Relaxed point defects in Cd3Al2Si3O12 (Ia-3d)

Each is one defect in a periodic cell, named by the atoms that it adds and removes. Nearby atoms may have rearranged, and its site needn't be the most stable one. Unless it was free, the lattice is the bulk crystal's, which may come from another functional.

Al in place of one O atom (Al9Cd12O47Si12, charge +3), loosely relaxed in r2SCAN:
80
Lattice="5.9119 5.9119 -5.9119 5.9119 5.9119 5.9119 5.9119 -5.9119 -5.9119" pbc="T T T"
O 11.339 0.553 -10.101
Si 10.288 -0.009 -8.983
Al 8.884 2.917 -8.845
O 9.329 1.138 -8.305
O 13.033 2.346 -8.317
O 10.677 3.366 -8.288
Si 11.886 2.902 -7.306
O 8.322 3.382 -7.088
O 7.661 -0.47 -6.473
O 6.459 -4.161 -6.379
O 12.363 4.08 -6.251
O 11.514 1.668 -6.091
Si 8.789 -1.51 -5.91
Al 5.942 -0.046 -5.904
Cd 8.735 1.476 -5.859
Si 8.84 4.434 -5.938
Cd 14.784 4.453 -5.93
O 9.968 -0.45 -5.393
O 6.436 1.766 -5.444
O 7.669 5.462 -5.433
O 13.599 6.37 -5.381
Al 12.867 1.331 -4.811
O 8.291 -2.52 -4.726
O 9.312 3.402 -4.731
Cd 5.906 -2.986 -4.404
Si 5.904 2.956 -4.442
Cd 11.466 3.464 -4.3
O 6.38 -0.583 -4.122
O 11.354 5.586 -4.111
O 15.165 4.725 -3.557
O 8.42 1.141 -3.465
O 9.274 7.122 -3.465
O 4.717 2.432 -3.425
O 7.074 3.473 -3.399
O 12.995 8.358 -3.43
Cd 7.386 5.862 -3.12
Al 8.864 -2.947 -2.96
Cd 4.479 -0.045 -2.931
Si 7.399 -0.045 -2.95
Cd 10.349 -0.019 -2.947
Al 8.813 2.929 -2.92
Al 2.993 2.976 -2.903
Si 10.309 5.99 -2.903
Cd 13.288 5.967 -2.933
O 12.976 3.404 -2.58
O 10.631 2.387 -2.522
O 8.409 -1.214 -2.395
O 9.318 4.758 -2.427
O 2.594 1.164 -2.343
O 5.448 5.309 -1.961
O 6.371 0.482 -1.775
O 11.35 6.468 -1.739
Cd 5.944 2.828 -1.522
Si 11.824 2.906 -1.478
Cd 11.859 8.872 -1.485
O 8.32 2.518 -1.152
O 3.479 3.434 -1.169
O 9.483 8.431 -1.178
O 10.029 0.461 -0.561
O 4.152 -0.487 -0.495
O 11.308 4.094 -0.473
Al 5.63 5.615 -0.288
O 7.746 6.374 -0.32
Si 9.095 7.357 -0.059
Al 11.795 0.005 -0.026
Al 5.922 0.063 -0.007
Cd 2.974 1.471 0.024
Si 8.867 1.477 0.009
Cd 8.922 4.383 0.024
O 5.38 1.837 0.404
O 11.287 10.042 0.444
O 6.409 4.198 0.462
O 10.126 6.293 0.551
O 9.41 2.485 1.2
O 8.371 8.304 1.157
Si 5.9 2.976 1.475
O 4.723 3.512 2.483
O 8.479 4.72 2.475
Si 7.481 5.887 3.06
O 6.33 5.372 4.089

Al in place of one O atom (Al9Cd12O47Si12, charge +5), loosely relaxed in r2SCAN:
80
Lattice="5.9119 5.9119 -5.9119 5.9119 5.9119 5.9119 5.9119 -5.9119 -5.9119" pbc="T T T"
O 11.361 0.598 -10.096
Si 10.381 0.143 -8.89
Al 14.692 2.904 -8.887
O 12.958 2.296 -8.397
O 9.333 1.255 -8.271
Si 11.812 2.924 -7.405
O 8.27 3.844 -7.244
O 7.694 -0.47 -6.542
O 12.37 4.101 -6.371
O 11.209 1.786 -6.334
Al 11.635 -0.038 -6.046
Cd 14.709 4.444 -6.009
Si 8.828 -1.464 -5.9
Cd 8.761 1.484 -5.945
Si 8.86 4.576 -5.859
O 6.437 1.775 -5.491
O 7.634 5.549 -5.446
O 13.602 6.362 -5.405
O 9.996 -0.415 -5.341
O 8.286 -2.511 -4.762
O 9.239 3.393 -4.826
Cd 11.445 3.283 -4.559
Cd 5.956 -2.962 -4.494
Si 5.961 2.967 -4.449
O 6.365 -0.558 -4.21
O 11.376 5.436 -4.108
Al 13.378 1.556 -3.644
O 8.392 1.142 -3.518
O 15.228 4.935 -3.513
O 9.281 7.066 -3.49
O 7.116 3.526 -3.43
O 13.001 8.394 -3.392
O 4.852 2.445 -3.325
Cd 7.384 5.863 -3.133
Cd 10.252 -0.111 -2.998
Cd 4.517 -0.048 -3.015
Si 7.365 -0.039 -3
Al 8.815 2.903 -2.98
Cd 13.281 6.067 -3.011
Al 3.326 3.32 -2.907
Si 10.319 5.926 -2.932
O 10.684 2.331 -2.677
O 13.067 3.067 -2.684
O 4.751 -2.426 -2.527
O 8.345 -1.246 -2.455
O 2.411 0.708 -2.372
O 9.309 4.712 -2.432
O 6.359 0.497 -1.816
O 5.512 5.443 -1.847
O 11.347 6.465 -1.776
Si 11.808 2.836 -1.543
Cd 6.059 2.901 -1.453
Cd 11.592 8.746 -1.47
O 8.362 2.487 -1.215
O 3.526 3.451 -1.156
O 9.199 8.31 -1.112
O 10.015 0.385 -0.639
O 11.35 4.082 -0.613
O 4.167 -0.396 -0.454
O 12.322 1.69 -0.529
Si 8.88 1.419 -0.071
Cd 8.89 4.358 -0.055
Al 11.841 5.857 -0.063
Al 11.729 -0.006 -0.013
Al 5.942 0.059 -0.032
Cd 3.013 1.537 0.04
Si 8.895 7.396 0.168
O 5.42 1.823 0.433
O 11.265 10.025 0.444
O 6.38 4.242 0.493
O 9.993 6.254 0.47
O 7.37 6.653 0.596
O 9.481 2.407 1.08
O 8.648 8.481 1.406
Si 5.891 2.992 1.487
O 8.517 4.55 2.244
O 4.667 3.432 2.503
Al 8.986 2.845 2.762
Si 7.734 5.066 3.554
O 6.195 5.254 3.958

Al in place of one O atom (Al9Cd12O47Si12, charge -1), loosely relaxed in r2SCAN:
80
Lattice="5.9119 5.9119 -5.9119 5.9119 5.9119 5.9119 5.9119 -5.9119 -5.9119" pbc="T T T"
O 11.344 0.509 -10.075
Si 10.312 -0.037 -8.928
Al 8.893 2.91 -8.874
O 13.045 2.399 -8.459
O 9.267 1.117 -8.413
Si 11.838 2.93 -7.465
O 8.383 3.355 -7.065
O 11.192 1.691 -6.658
O 7.624 -0.444 -6.524
O 12.407 4.159 -6.547
O 10.097 5.359 -6.384
O 6.407 -4.177 -6.33
Al 11.538 -0.096 -6.062
Si 8.735 -1.541 -6.022
Al 5.938 -0.012 -5.918
Cd 8.872 1.477 -5.856
Si 8.852 4.422 -5.9
Cd 14.73 4.409 -5.925
O 9.874 -0.508 -5.565
O 6.456 1.789 -5.476
O 7.692 5.464 -5.388
O 13.592 6.345 -5.375
O 8.268 -2.529 -4.8
O 9.281 3.446 -4.663
Cd 5.91 -2.989 -4.454
Al 12.739 1.347 -4.474
Si 5.938 2.954 -4.438
Cd 11.528 3.379 -4.4
O 6.446 -0.509 -4.142
O 11.318 5.539 -4.111
O 8.44 1.216 -3.472
O 15.223 4.674 -3.511
O 9.277 7.126 -3.478
O 4.796 2.394 -3.407
O 7.085 3.507 -3.393
O 13.004 8.363 -3.438
Cd 10.601 0.131 -3.313
Al 8.87 -2.907 -2.995
Cd 4.552 -0.075 -2.957
Si 7.477 0.004 -2.963
Cd 13.28 5.833 -2.962
Cd 7.359 5.912 -3.043
Al 3.026 2.901 -2.868
Al 8.842 2.957 -2.882
Si 10.303 5.989 -2.903
O 4.764 -2.446 -2.592
O 8.511 -1.162 -2.484
O 9.266 4.822 -2.357
O 10.555 2.502 -2.318
O 13.104 3.432 -2.299
O 2.817 1.1 -2.137
O 5.465 5.301 -1.886
O 6.43 0.538 -1.797
O 11.357 6.491 -1.765
Cd 5.924 2.909 -1.499
Cd 11.86 8.917 -1.507
Si 11.824 2.94 -1.42
O 3.559 3.39 -1.181
O 9.421 8.407 -1.176
O 8.268 2.512 -1.133
O 10.008 0.405 -0.532
O 11.309 4.136 -0.4
O 7.623 6.495 -0.228
Al 5.942 0.01 -0.056
Al 11.792 -0.014 -0.035
Si 8.863 1.45 -0.013
Si 9.012 7.38 0.007
Cd 3.026 1.452 0.074
Cd 8.815 4.419 0.082
O 5.403 1.781 0.411
O 6.404 4.151 0.414
O 11.299 10.028 0.449
O 10.097 6.285 0.497
O 9.394 2.478 1.154
O 8.519 8.308 1.261
Si 5.914 2.958 1.449
O 4.726 3.441 2.458
O 8.531 4.688 2.511
Si 7.596 5.937 3.115
O 6.456 5.337 4.173

Al in place of one O atom (Al9Cd12O47Si12, charge -3), loosely relaxed in r2SCAN:
80
Lattice="5.9119 5.9119 -5.9119 5.9119 5.9119 5.9119 5.9119 -5.9119 -5.9119" pbc="T T T"
O 11.359 0.529 -10.059
Si 10.319 -0.039 -8.93
Al 8.891 2.917 -8.858
O 13.034 2.464 -8.498
O 9.273 1.121 -8.439
Si 11.829 2.957 -7.489
O 8.435 3.298 -7.03
O 11.192 1.692 -6.758
O 7.656 -0.411 -6.481
O 12.367 4.159 -6.515
O 10.066 5.37 -6.374
O 6.422 -4.182 -6.345
Al 11.711 -0.05 -6.121
Si 8.793 -1.514 -6.029
Al 5.923 0.003 -5.915
Si 8.841 4.407 -5.878
Cd 14.75 4.394 -5.893
Al 5.917 5.88 -5.896
Cd 8.982 1.451 -5.791
O 9.983 -0.525 -5.631
O 6.434 1.79 -5.474
O 13.576 6.34 -5.393
O 7.721 5.46 -5.283
O 8.314 -2.493 -4.798
O 9.3 3.427 -4.657
Cd 5.908 -2.986 -4.468
Si 5.931 2.945 -4.421
Cd 11.622 3.399 -4.429
O 6.404 -0.502 -4.147
Al 12.191 1.163 -4.116
O 11.343 5.543 -4.128
O 8.334 1.239 -3.469
O 15.215 4.681 -3.507
O 9.303 7.131 -3.498
O 4.786 2.389 -3.397
O 7.082 3.5 -3.389
O 13.003 8.348 -3.424
Al 8.864 -2.926 -2.992
Cd 4.495 -0.051 -3.018
Cd 10.383 -0.066 -2.989
Si 7.405 0.018 -2.962
Cd 7.382 5.929 -2.979
Al 2.981 2.876 -2.925
Al 8.841 2.962 -2.884
Cd 13.289 5.853 -2.931
Si 10.307 5.977 -2.923
O 4.758 -2.408 -2.611
O 8.415 -1.17 -2.462
O 9.299 4.799 -2.414
O 13.089 3.482 -2.314
O 2.791 1.106 -2.181
O 10.496 2.591 -2.232
O 5.456 5.263 -1.912
O 6.362 0.525 -1.792
O 11.361 6.472 -1.774
Cd 5.895 2.928 -1.493
Cd 11.841 8.894 -1.481
Si 11.824 2.95 -1.431
O 3.521 3.372 -1.211
O 9.398 8.427 -1.199
O 8.235 2.482 -1.134
O 7.73 6.37 -0.659
O 10.018 0.401 -0.465
O 11.351 4.149 -0.381
Al 5.912 0.024 -0.057
Si 8.851 1.453 -0.004
Si 8.897 7.361 -0.037
Cd 2.994 1.458 0.052
Cd 8.812 4.431 0.057
O 5.388 1.777 0.418
O 6.438 4.11 0.413
O 10.06 6.319 0.486
O 11.29 10.037 0.504
O 9.375 2.491 1.154
O 8.527 8.354 1.195
Si 5.92 2.951 1.454
O 4.72 3.397 2.463
O 8.507 4.673 2.536
Si 7.549 5.894 3.181
O 6.623 5.185 4.365

Al in place of one O atom (Al9Cd12O47Si12, charge +2, atomic moments summing to 0.6 μB), loosely relaxed in r2SCAN:
80
Lattice="5.9119 5.9119 -5.9119 5.9119 5.9119 5.9119 5.9119 -5.9119 -5.9119" pbc="T T T"
O 11.335 0.538 -10.104
Si 10.293 -0.031 -8.984
Al 8.889 2.905 -8.856
O 13.039 2.364 -8.382
O 10.673 3.381 -8.358
O 9.323 1.119 -8.33
Si 11.871 2.892 -7.363
O 8.341 3.368 -7.084
O 6.445 -4.16 -6.353
O 7.695 -0.444 -6.447
O 11.431 1.625 -6.315
O 12.363 4.084 -6.34
Si 8.828 -1.497 -5.913
Al 5.956 -0.03 -5.89
Cd 8.808 1.481 -5.857
Si 8.833 4.434 -5.935
Cd 14.757 4.43 -5.936
O 10.023 -0.455 -5.403
O 6.445 1.771 -5.446
O 7.662 5.467 -5.44
O 13.59 6.348 -5.372
Al 12.771 1.45 -4.756
O 8.318 -2.511 -4.739
O 9.274 3.429 -4.703
Cd 5.915 -2.981 -4.411
Si 5.906 2.953 -4.437
Cd 11.437 3.422 -4.29
O 6.395 -0.56 -4.114
O 11.342 5.55 -4.109
O 15.17 4.706 -3.562
O 8.435 1.158 -3.458
O 9.288 7.122 -3.476
O 4.724 2.417 -3.421
O 7.066 3.476 -3.389
O 13 8.348 -3.428
Cd 7.379 5.879 -3.131
Al 8.874 -2.94 -2.97
Cd 10.393 0.042 -2.974
Cd 4.484 -0.054 -2.928
Si 7.419 -0.033 -2.944
Al 8.803 2.944 -2.89
Al 2.983 2.962 -2.892
Cd 13.288 5.923 -2.927
Si 10.312 5.989 -2.898
O 13.009 3.453 -2.465
O 8.445 -1.198 -2.413
O 10.576 2.443 -2.39
O 9.291 4.789 -2.391
O 2.597 1.151 -2.334
O 5.454 5.262 -1.976
O 6.381 0.491 -1.775
O 11.366 6.464 -1.743
Cd 5.924 2.826 -1.512
Cd 11.86 8.871 -1.486
Si 11.826 2.936 -1.436
O 3.513 3.434 -1.166
O 9.453 8.403 -1.175
O 8.276 2.512 -1.133
O 10.013 0.437 -0.558
O 4.147 -0.492 -0.497
O 11.322 4.122 -0.417
Al 5.701 5.646 -0.315
O 7.68 6.398 -0.276
Al 5.922 0.03 -0.014
Al 11.787 0.001 -0.036
Cd 2.968 1.474 0.012
Si 8.852 1.46 0.006
Cd 8.907 4.383 0.046
Si 9.051 7.349 -0.032
O 5.381 1.814 0.417
O 11.285 10.032 0.441
O 6.418 4.176 0.45
O 10.113 6.287 0.534
O 9.405 2.468 1.186
O 8.403 8.302 1.187
Si 5.906 2.965 1.473
O 4.736 3.503 2.489
O 8.497 4.699 2.476
Si 7.478 5.88 3.015
O 6.343 5.366 4.09

Al in place of one O atom (Al9Cd12O47Si12, charge +4, atomic moments summing to 0.5 μB), loosely relaxed in r2SCAN:
80
Lattice="5.9119 5.9119 -5.9119 5.9119 5.9119 5.9119 5.9119 -5.9119 -5.9119" pbc="T T T"
O 11.338 0.582 -10.083
Si 10.354 0.095 -8.889
Al 9.106 -2.678 -8.835
O 12.989 2.339 -8.402
O 9.324 1.235 -8.286
Si 11.824 2.937 -7.412
O 8.301 3.846 -7.229
O 7.708 -0.454 -6.548
O 11.227 1.785 -6.365
O 12.357 4.109 -6.365
Al 11.674 -0.032 -6.052
Cd 14.715 4.44 -6.004
Si 8.84 -1.46 -5.915
Cd 8.788 1.49 -5.923
Al 17.632 5.898 -5.913
Si 8.869 4.58 -5.837
O 6.464 1.798 -5.487
O 10.006 -0.413 -5.376
O 7.636 5.541 -5.413
O 13.603 6.355 -5.391
O 8.299 -2.495 -4.766
O 9.248 3.407 -4.797
Cd 5.957 -2.955 -4.488
Cd 11.453 3.214 -4.524
Si 5.937 2.964 -4.433
O 6.405 -0.541 -4.196
O 11.355 5.403 -4.108
Al 13.231 1.428 -3.762
O 8.418 1.167 -3.5
O 15.198 4.879 -3.501
O 9.294 7.087 -3.495
O 7.086 3.518 -3.405
O 13.003 8.379 -3.39
O 4.791 2.43 -3.35
Cd 7.37 5.901 -3.101
Al 8.821 -2.968 -2.983
Cd 4.52 -0.027 -3.035
Si 7.403 -0.024 -2.986
Cd 10.358 -0.013 -3.034
Cd 13.271 6.046 -3.015
Al 8.799 2.93 -2.935
Si 10.314 5.931 -2.933
O 13.068 3.056 -2.664
O 10.606 2.44 -2.564
O 4.755 -2.426 -2.537
O 8.405 -1.212 -2.452
O 9.265 4.761 -2.403
O 6.369 0.497 -1.813
O 5.49 5.414 -1.848
O 11.358 6.46 -1.785
Cd 5.991 2.915 -1.452
Si 11.819 2.855 -1.524
Cd 11.619 8.756 -1.466
O 8.302 2.503 -1.184
O 3.507 3.43 -1.169
O 9.286 8.351 -1.137
O 10.007 0.402 -0.63
O 11.389 4.099 -0.568
O 4.158 -0.378 -0.457
O 12.321 1.691 -0.509
Si 8.866 1.433 -0.066
Al 11.867 5.867 -0.051
Al 5.94 0.05 -0.027
Cd 2.987 1.538 0.041
Cd 8.865 4.395 -0.045
Si 8.945 7.372 0.092
O 7.524 6.505 0.236
O 5.421 1.81 0.444
O 6.372 4.227 0.497
O 10.079 6.285 0.484
O 11.238 10.028 0.477
O 9.477 2.425 1.079
O 8.541 8.394 1.354
Si 5.896 2.987 1.489
O 8.494 4.548 2.263
O 4.688 3.455 2.499
Al 8.985 2.841 2.766
O 8.298 6.635 3.498
Si 7.731 5.08 3.584
O 6.203 5.191 4.07

Al in place of one Cd atom (Al9Cd11O48Si12, charge +1), loosely relaxed in r2SCAN:
80
Lattice="5.9119 5.9119 -5.9119 5.9119 5.9119 5.9119 5.9119 -5.9119 -5.9119" pbc="T T T"
O 11.679 0.451 -9.937
O 9.428 -1.167 -9.377
Si 10.474 -0.015 -8.855
Al 14.732 2.946 -8.855
Al 8.891 2.935 -8.841
O 12.971 2.363 -8.396
O 9.43 1.139 -8.34
Si 11.815 2.935 -7.364
O 8.347 3.381 -7.068
O 6.44 -4.12 -6.356
O 7.684 -0.449 -6.45
O 11.3 1.758 -6.335
O 12.345 4.112 -6.336
Si 8.868 -1.482 -5.925
Cd 8.874 1.463 -5.894
Si 8.877 4.409 -5.891
Cd 14.786 4.424 -5.905
Al 5.96 5.899 -5.901
Al 11.801 5.885 -5.89
O 6.435 1.781 -5.452
O 10.067 -0.464 -5.433
O 7.721 5.441 -5.321
O 13.594 6.338 -5.346
O 8.34 -2.511 -4.747
O 14.258 2.496 -4.736
O 9.392 3.38 -4.714
Cd 5.929 -2.928 -4.427
Cd 11.818 2.939 -4.418
Si 5.907 2.966 -4.432
O 6.359 -0.533 -4.128
O 12.291 0.508 -4.129
O 11.262 5.385 -4.095
O 8.401 1.174 -3.463
O 4.757 2.409 -3.395
O 7.061 3.568 -3.4
O 9.013 6.981 -3.407
O 13.009 8.302 -3.382
Al 2.979 2.952 -2.96
Cd 4.435 -0.013 -2.943
Si 7.377 -0.009 -2.945
Cd 10.346 -0.009 -2.947
Al 8.827 2.943 -2.943
Al 7.389 5.876 -2.918
Si 10.217 5.9 -2.94
Cd 13.301 5.899 -2.942
O 4.749 -2.427 -2.489
O 10.625 2.478 -2.491
O 13.008 3.494 -2.506
O 9.033 4.8 -2.461
O 8.413 -1.183 -2.429
O 2.509 1.173 -2.422
O 6.362 0.51 -1.76
O 5.747 5.419 -1.843
O 11.263 6.422 -1.789
Cd 5.926 2.897 -1.456
Si 11.823 2.97 -1.473
Cd 11.818 8.862 -1.468
O 3.51 3.415 -1.186
O 9.392 8.424 -1.176
O 8.339 2.482 -1.14
O 7.719 6.356 -0.611
O 4.12 -0.467 -0.529
O 11.269 4.142 -0.458
O 10.07 0.439 -0.44
Cd 2.94 1.471 -0.028
Si 8.869 1.456 0.041
Al 5.953 5.899 0.014
Al 11.801 5.917 0.004
Si 8.873 7.388 -0.01
Cd 8.854 4.411 0.059
O 11.3 10.044 0.444
O 5.355 1.745 0.482
O 6.441 4.096 0.474
O 10.024 6.351 0.547
O 9.425 2.473 1.211
Si 5.911 2.915 1.5
O 8.419 4.716 2.446
O 4.71 3.396 2.517
Si 7.403 5.901 2.966
O 6.367 5.385 4.139

Si in place of one O atom (Al8Cd12O47Si13, charge +2), loosely relaxed in r2SCAN:
80
Lattice="5.9119 5.9119 -5.9119 5.9119 5.9119 5.9119 5.9119 -5.9119 -5.9119" pbc="T T T"
O 11.33 0.521 -10.113
Si 10.293 -0.034 -8.98
Al 8.904 2.904 -8.888
O 9.271 1.116 -8.418
O 13.038 2.341 -8.424
Si 11.828 2.896 -7.453
O 8.366 3.391 -7.099
O 11.148 1.672 -6.612
O 7.699 -0.448 -6.477
O 6.425 -4.166 -6.368
O 12.372 4.048 -6.39
O 10.088 5.394 -6.378
Al 11.56 -0.083 -6.213
Si 8.836 -1.471 -5.893
Al 5.954 -0.031 -5.922
Cd 8.796 1.496 -5.9
Si 8.844 4.437 -5.926
Cd 14.743 4.428 -5.927
O 6.43 1.771 -5.464
O 7.664 5.473 -5.458
O 9.997 -0.411 -5.354
O 13.595 6.334 -5.362
O 8.318 -2.503 -4.736
O 9.255 3.44 -4.686
Cd 5.925 -2.976 -4.468
Cd 11.4 3.211 -4.48
Si 12.904 1.349 -4.416
Si 5.911 2.954 -4.443
O 6.413 -0.531 -4.143
O 11.343 5.418 -4.1
O 15.193 4.674 -3.551
O 8.43 1.173 -3.457
O 9.318 7.108 -3.477
O 4.753 2.404 -3.412
O 7.063 3.492 -3.398
Cd 7.37 5.881 -3.151
Al 8.861 -2.944 -2.968
Cd 10.374 0.034 -2.96
Cd 13.28 5.879 -2.961
Cd 4.547 -0.072 -2.929
Si 7.421 -0.019 -2.949
Al 8.799 2.95 -2.89
Si 10.323 5.945 -2.908
Al 3.045 2.964 -2.821
O 4.777 -2.446 -2.575
O 13.034 3.34 -2.513
O 8.435 -1.197 -2.421
O 10.566 2.455 -2.415
O 9.253 4.802 -2.349
O 2.745 1.123 -2.169
O 5.449 5.274 -1.951
O 6.399 0.493 -1.761
O 11.377 6.471 -1.77
Cd 5.931 2.883 -1.487
Si 11.824 2.924 -1.472
Cd 11.871 8.86 -1.497
O 8.254 2.508 -1.136
O 3.551 3.466 -1.13
O 9.382 8.402 -1.138
O 10.004 0.428 -0.574
O 11.344 4.132 -0.47
O 7.53 6.519 -0.091
Al 5.929 0.005 -0.001
Al 11.784 0.002 -0.04
Si 8.846 1.454 -0.005
Cd 8.863 4.378 0.046
Si 9.007 7.359 0.007
Cd 3.023 1.483 0.082
O 5.416 1.827 0.445
O 11.283 10.023 0.421
O 6.376 4.28 0.49
O 10.066 6.26 0.48
O 9.408 2.478 1.148
O 8.42 8.243 1.315
Si 5.906 3.019 1.481
O 7.097 2.488 2.471
O 4.723 3.508 2.517
O 8.543 4.699 2.482
Si 7.627 5.876 3.143
O 6.364 5.388 4.069

Si in place of one O atom (Al8Cd12O47Si13, charge +4), loosely relaxed in r2SCAN:
80
Lattice="5.9119 5.9119 -5.9119 5.9119 5.9119 5.9119 5.9119 -5.9119 -5.9119" pbc="T T T"
O 11.335 0.554 -10.097
Si 10.261 -0.006 -9.002
Al 8.894 -2.905 -8.769
Al 8.881 2.909 -8.847
O 9.3 1.128 -8.3
O 13.072 2.313 -8.284
O 10.689 3.309 -8.254
Si 11.936 2.912 -7.315
O 8.318 3.405 -7.109
O 7.613 -0.475 -6.497
O 6.466 -4.157 -6.373
Al 11.304 -0.385 -6.187
O 12.37 4.051 -6.234
O 11.667 1.545 -5.989
Si 8.696 -1.523 -5.886
Al 5.939 -0.052 -5.896
Si 8.856 4.437 -5.946
Cd 14.781 4.478 -5.926
Cd 8.653 1.497 -5.847
O 6.42 1.788 -5.452
O 7.674 5.463 -5.455
O 13.592 6.372 -5.375
O 9.824 -0.43 -5.318
O 9.339 3.39 -4.755
O 8.233 -2.549 -4.712
Si 5.899 2.99 -4.454
Cd 5.896 -3.001 -4.395
Cd 11.518 3.394 -4.287
O 6.39 -0.588 -4.117
O 11.351 5.556 -4.111
O 15.139 4.721 -3.576
O 4.689 2.481 -3.451
O 9.276 7.119 -3.46
O 8.397 1.157 -3.448
O 7.071 3.489 -3.408
Cd 7.375 5.854 -3.114
Al 8.872 -2.946 -2.965
Cd 4.504 -0.031 -2.914
Si 7.394 -0.042 -2.941
Cd 10.3 -0.006 -2.904
Al 8.819 2.937 -2.927
Si 10.3 5.972 -2.913
Cd 13.259 5.972 -2.933
O 10.634 2.372 -2.516
O 12.983 3.421 -2.55
O 8.393 -1.22 -2.386
O 2.604 1.194 -2.367
O 9.308 4.741 -2.444
O 5.403 5.32 -1.956
O 6.369 0.478 -1.76
O 11.3 6.469 -1.722
Cd 5.969 2.809 -1.535
Si 11.822 2.903 -1.472
Cd 11.883 8.909 -1.504
O 9.549 8.503 -1.167
O 8.313 2.526 -1.144
O 3.475 3.466 -1.133
O 10.03 0.472 -0.559
O 4.16 -0.475 -0.509
O 11.29 4.085 -0.462
O 7.919 6.379 -0.37
Si 9.247 7.384 -0.089
Al 11.803 0.027 -0.034
Al 5.917 0.064 0.011
Cd 2.984 1.471 0.04
Si 8.859 1.479 0.015
Cd 8.987 4.372 -0.004
O 5.389 1.858 0.403
O 11.299 10.071 0.415
O 6.356 4.268 0.481
O 10.184 6.314 0.623
Si 7.095 7.048 0.944
O 8.287 8.223 1.103
O 9.41 2.482 1.209
Si 5.883 3.001 1.479
O 8.515 4.733 2.449
O 7.077 2.478 2.472
O 4.701 3.531 2.477
Si 7.542 5.91 3.021
O 6.334 5.45 3.989

Si in place of one O atom (Al8Cd12O47Si13, charge -2), loosely relaxed in r2SCAN:
80
Lattice="5.9119 5.9119 -5.9119 5.9119 5.9119 5.9119 5.9119 -5.9119 -5.9119" pbc="T T T"
O 11.365 0.553 -10.063
Si 10.328 -0.026 -8.928
Al 8.894 2.934 -8.859
O 13.039 2.475 -8.496
O 9.287 1.139 -8.434
Si 11.831 2.958 -7.483
O 8.433 3.317 -7.03
O 11.202 1.701 -6.733
O 7.66 -0.416 -6.476
O 6.436 -4.161 -6.363
O 12.354 4.114 -6.431
O 10.062 5.398 -6.39
Al 11.748 -0.037 -6.129
Si 8.81 -1.502 -6.013
Al 5.92 0.012 -5.915
Si 8.865 4.409 -5.871
Cd 14.773 4.404 -5.894
Al 5.934 5.893 -5.884
Cd 8.975 1.449 -5.81
O 10.002 -0.512 -5.625
O 6.427 1.798 -5.479
O 13.592 6.332 -5.38
O 7.734 5.459 -5.281
O 8.325 -2.491 -4.789
O 9.357 3.417 -4.665
Cd 5.919 -2.968 -4.466
Si 5.924 2.953 -4.422
Cd 11.685 3.217 -4.413
O 6.39 -0.499 -4.141
Si 12.09 0.931 -4.1
O 11.366 5.428 -4.119
O 8.344 1.227 -3.467
O 15.215 4.703 -3.512
O 9.33 7.115 -3.515
O 4.777 2.395 -3.393
O 7.085 3.496 -3.398
O 13.006 8.352 -3.418
Al 8.883 -2.933 -2.997
Cd 4.479 -0.028 -3.006
Si 7.39 0.018 -2.957
Cd 7.389 5.945 -2.987
Cd 10.309 -0.035 -2.865
Al 2.96 2.9 -2.949
Al 8.836 2.975 -2.893
Si 10.322 5.945 -2.941
Cd 13.296 5.887 -2.928
O 4.766 -2.386 -2.603
O 8.413 -1.163 -2.441
O 13.04 3.512 -2.39
O 9.28 4.801 -2.416
O 2.718 1.128 -2.239
O 10.493 2.617 -2.243
O 5.472 5.272 -1.918
O 6.354 0.501 -1.775
O 11.363 6.458 -1.786
Cd 5.887 2.912 -1.49
Cd 11.846 8.888 -1.481
Si 11.817 2.973 -1.435
O 3.487 3.369 -1.215
O 9.417 8.434 -1.21
O 8.23 2.481 -1.139
O 7.743 6.379 -0.681
O 10.024 0.419 -0.487
O 11.349 4.158 -0.371
Al 5.913 -0.004 -0.024
Cd 2.996 1.463 0.03
Si 8.846 1.465 -0.002
Cd 8.817 4.439 0.039
Si 8.891 7.378 -0.047
O 5.389 1.759 0.445
O 6.45 4.088 0.386
O 10.046 6.33 0.492
O 11.287 10.049 0.503
O 9.382 2.505 1.149
O 8.509 8.396 1.168
Si 5.923 2.957 1.455
O 4.736 3.431 2.474
O 8.493 4.696 2.519
Si 7.512 5.889 3.165
O 6.602 5.201 4.362
